Relaxed crystal structures

LiAgZnSiO4 (Pc), relaxed in r2SCAN:
{"group": "Pn", "cell": {"a": 6.746, "b": 5.254, "c": 5.199, "beta": 90.16}, "sites": [["Si", "2a", 0.125, 0.8061, 0], ["Zn", "2a", 0.3771, 0.3188, -0.0041], ["Ag", "2a", 0.621, 0.8144, 1.0043], ["Li", "2a", 0.875, 0.325, -0.0031], ["O", "2a", 0.1239, 0.7552, 0.3107], ["O", "2a", 0.4285, 0.3237, 0.3694], ["O", "2a", 0.1307, 0.1149, 0.9486], ["O", "2a", 0.317, 0.6667, 0.8695]]}

AgMgZnAlO4 (Pc), relaxed in r2SCAN:
{"group": "Pn", "cell": {"a": 6.715, "b": 5.475, "c": 5.317, "beta": 90.33}, "sites": [["Al", "2a", 0.125, 0.8152, 0], ["Zn", "2a", 0.3752, 0.3263, 0.9974], ["Ag", "2a", 0.6233, 0.8323, 0.0078], ["Mg", "2a", 0.8759, 0.3327, 0.9986], ["O", "2a", 0.1265, 0.7636, 0.3283], ["O", "2a", 0.4183, 0.3361, 0.3656], ["O", "2a", 0.1226, 0.135, 0.9461], ["O", "2a", 0.3289, 0.6625, 0.863]]}

LiAgZnSiO4 (I-4), relaxed in r2SCAN:
{"group": "I-4", "cell": {"a": 4.848, "c": 7.786}, "sites": [["Ag", "2a", 0, 0, 0], ["Si", "2b", 0, 0, 0.5], ["Zn", "2c", 0, 0.5, 0.25], ["Li", "2d", 0, 0.5, 0.75], ["O", "8g", 0.1875, 0.1958, 0.3744]]}

LiAgZnGeO4 (Pc), relaxed in r2SCAN:
{"group": "Pn", "cell": {"a": 6.871, "b": 5.392, "c": 5.297, "beta": 90.14}, "sites": [["Ge", "2a", 0.125, 0.8108, 0], ["Zn", "2a", 0.3774, 0.3226, -0.0046], ["Ag", "2a", 0.6211, 0.8131, 0.0043], ["Li", "2a", 0.8741, 0.3298, -0.0034], ["O", "2a", 0.124, 0.763, 0.33], ["O", "2a", 0.4184, 0.3307, 0.364], ["O", "2a", 0.1303, 0.1347, 0.9439], ["O", "2a", 0.327, 0.6606, 0.8633]]}

Li3AgZn2Ge2O8 (P-4), relaxed in r2SCAN:
{"group": "P-4", "cell": {"a": 4.736, "c": 8.294}, "sites": [["Ag", "1a", 0, 0, 0], ["Ge", "1c", 0.5, 0.5, 0], ["Ge", "1b", 0, 0, 0.5], ["Li", "1d", 0.5, 0.5, 0.5], ["Zn", "2g", 0, 0.5, 0.2577], ["Li", "2g", 0, 0.5, 0.7427], ["O", "4h", 0.2967, 0.2947, 0.8655], ["O", "4h", 0.2199, 0.2244, 0.384]]}

Li3AgZn2Ge2O8 (P222), relaxed in r2SCAN:
{"group": "P222", "cell": {"a": 4.727, "b": 4.737, "c": 8.288}, "sites": [["Ag", "1a", 0, 0, 0], ["Ge", "1e", 0.5, 0.5, 0], ["Ge", "1d", 0, 0, 0.5], ["Li", "1h", 0.5, 0.5, 0.5], ["Zn", "2s", 0, 0.5, 0.2581], ["Li", "2r", 0.5, 0, 0.2574], ["O", "4u", 0.2955, 0.296, 0.8652], ["O", "4u", 0.2215, 0.2229, 0.3837]]}

LiAgMgZn3Al2O8 (P2), relaxed in r2SCAN:
{"group": "P2", "cell": {"a": 4.679, "b": 8.478, "c": 4.679, "beta": 89.97}, "sites": [["Ag", "1a", 0, 0, 0], ["Al", "1d", 0.5, 0.0021, 0.5], ["Al", "1a", 0, 0.5018, 0], ["Li", "1d", 0.5, 0.4998, 0.5], ["Zn", "1c", 0.5, 0.2604, 0], ["Zn", "1b", 0, 0.2607, 0.5], ["Zn", "1b", 0, 0.7426, 0.5], ["Mg", "1c", 0.5, 0.7443, 0], ["O", "2e", 0.2983, 0.8672, 0.2949], ["O", "2e", 0.7044, 0.1366, 0.2957], ["O", "2e", 0.2245, 0.3876, 0.224], ["O", "2e", 0.7753, 0.6172, 0.2211]]}

LiAg3Mg4Zn4Al4O16 (P1), relaxed in r2SCAN:
{"group": "P1", "cell": {"a": 6.653, "b": 7.59, "c": 7.584, "alpha": 92.24, "beta": 90.2, "gamma": 90.09}, "sites": [["Al", "1a", 0.125, 0.409, 0.591], ["Al", "1a", 0.125, 0.9207, 0.0995], ["Al", "1a", 0.6255, 0.3473, 0.1659], ["Al", "1a", 0.6256, 0.8459, 0.6623], ["Zn", "1a", 0.3761, 0.1713, 0.8454], ["Zn", "1a", 0.3684, 0.6595, 0.3401], ["Zn", "1a", 0.8779, 0.5894, 0.9203], ["Zn", "1a", 0.8762, 0.0883, 0.4179], ["Ag", "1a", 0.623, 0.4256, 0.5941], ["Ag", "1a", 0.6225, 0.9252, 0.0928], ["Li", "1a", 0.1247, 0.3202, 0.1652], ["Ag", "1a", 0.1238, 0.8454, 0.6785], ["Mg", "1a", 0.8756, 0.1747, 0.8425], ["Mg", "1a", 0.8804, 0.6629, 0.3352], ["Mg", "1a", 0.3735, 0.5875, 0.9238], ["Mg", "1a", 0.3763, 0.087, 0.4205], ["O", "1a", 0.1268, 0.5532, 0.7808], ["O", "1a", 0.1271, 0.0789, 0.278], ["O", "1a", 0.6258, 0.5382, 0.3051], ["O", "1a", 0.6273, 0.0386, 0.8015], ["O", "1a", 0.4041, 0.3573, 0.0353], ["O", "1a", 0.4164, 0.8533, 0.5183], ["O", "1a", 0.9205, 0.7738, 0.1089], ["O", "1a", 0.9167, 0.2681, 0.6091], ["O", "1a", 0.1225, 0.5177, 0.3878], ["O", "1a", 0.1225, 0.0499, 0.9112], ["O", "1a", 0.6229, 0.6608, 0.7993], ["O", "1a", 0.6235, 0.1601, 0.2979], ["O", "1a", 0.3269, 0.7715, 0.1088], ["O", "1a", 0.3311, 0.2657, 0.6085], ["O", "1a", 0.8455, 0.3567, 0.0344], ["O", "1a", 0.8322, 0.8512, 0.5161]]}

LiAgMgZn3Al2O8 (P1), relaxed in r2SCAN:
{"group": "P1", "cell": {"a": 6.57, "b": 5.457, "c": 5.203, "alpha": 89.62, "beta": 90.2, "gamma": 89.99}, "sites": [["Al", "1a", 0.125, 0.82, 0], ["Al", "1a", 0.6274, 0.1773, 0.5001], ["Zn", "1a", 0.369, 0.3173, 0.0004], ["Zn", "1a", 0.8802, 0.6629, 0.4959], ["Ag", "1a", 0.6246, 0.8292, 0.012], ["Li", "1a", 0.1246, 0.1515, 0.4921], ["Zn", "1a", 0.8838, 0.318, -0.0017], ["Mg", "1a", 0.3734, 0.6602, 0.5003], ["O", "1a", 0.1278, 0.8094, 0.341], ["O", "1a", 0.6261, 0.2334, 0.833], ["O", "1a", 0.4014, 0.3176, 0.379], ["O", "1a", 0.9186, 0.6563, 0.8723], ["O", "1a", 0.126, 0.1272, 0.8883], ["O", "1a", 0.6244, 0.856, 0.4534], ["O", "1a", 0.3296, 0.6552, 0.8717], ["O", "1a", 0.854, 0.3156, 0.3782]]}

LiAg3Mg4Zn4Al4O16 (P1), relaxed in r2SCAN:
{"group": "P1", "cell": {"a": 13.277, "b": 5.473, "c": 5.249, "alpha": 89.81, "beta": 90.25, "gamma": 89.92}, "sites": [["Al", "1a", 0.0625, 0.82, 0], ["Al", "1a", 0.5625, 0.807, -0.0023], ["Al", "1a", 0.3039, 0.176, 0.5007], ["Al", "1a", 0.8213, 0.1756, 0.4995], ["Zn", "1a", 0.1824, 0.3152, 0.0013], ["Zn", "1a", 0.6889, 0.3166, 0.9932], ["Zn", "1a", 0.4349, 0.6657, 0.494], ["Zn", "1a", 0.9421, 0.6601, 0.4985], ["Ag", "1a", 0.312, 0.8255, 0.009], ["Ag", "1a", 0.8118, 0.8258, 0.008], ["Li", "1a", 0.0622, 0.1486, 0.4924], ["Ag", "1a", 0.5622, 0.1694, 0.4961], ["Mg", "1a", 0.4358, 0.3234, -0.0043], ["Mg", "1a", 0.9426, 0.3219, -0.0017], ["Mg", "1a", 0.1835, 0.6574, 0.5011], ["Mg", "1a", 0.6911, 0.6598, 0.4953], ["O", "1a", 0.0632, 0.8072, 0.3391], ["O", "1a", 0.5634, 0.7562, 0.3303], ["O", "1a", 0.3096, 0.2283, 0.8317], ["O", "1a", 0.8167, 0.2283, 0.8306], ["O", "1a", 0.192, 0.3141, 0.3808], ["O", "1a", 0.7173, 0.33, 0.3628], ["O", "1a", 0.4587, 0.6539, 0.8642], ["O", "1a", 0.9601, 0.6553, 0.8739], ["O", "1a", 0.0612, 0.1265, 0.8925], ["O", "1a", 0.561, 0.1271, 0.9428], ["O", "1a", 0.3071, 0.856, 0.4495], ["O", "1a", 0.8158, 0.8556, 0.4485], ["O", "1a", 0.164, 0.6538, 0.8724], ["O", "1a", 0.6654, 0.6534, 0.8614], ["O", "1a", 0.4069, 0.3306, 0.3615], ["O", "1a", 0.9325, 0.3133, 0.3767]]}

LiAg3Mg4Zn4Al4O16 (C2/m), relaxed in r2SCAN:
{"group": "C2/m", "cell": {"a": 10.316, "b": 5.93, "c": 10.787, "beta": 90.66}, "sites": [["Li", "2a", 0, 0, 0], ["Ag", "2b", 0, 0.5, 0], ["Ag", "4e", 0.25, 0.25, 0], ["Mg", "8j", 0.0835, 0.2475, 0.7347], ["Zn", "2c", 0, 0, 0.5], ["Zn", "2d", 0, 0.5, 0.5], ["Zn", "4f", 0.25, 0.25, 0.5], ["Al", "4i", 0.1601, 0, 0.2636], ["Al", "4i", 0.3328, 0, 0.7321], ["O", "4i", 0.0083, 0, 0.1776], ["O", "4i", 0.1787, 0, 0.6206], ["O", "4i", 0.326, 0, 0.3838], ["O", "4i", 0.489, 0, 0.8101], ["O", "8j", 0.0853, 0.2453, 0.3839], ["O", "8j", 0.238, 0.2487, 0.1918]]}
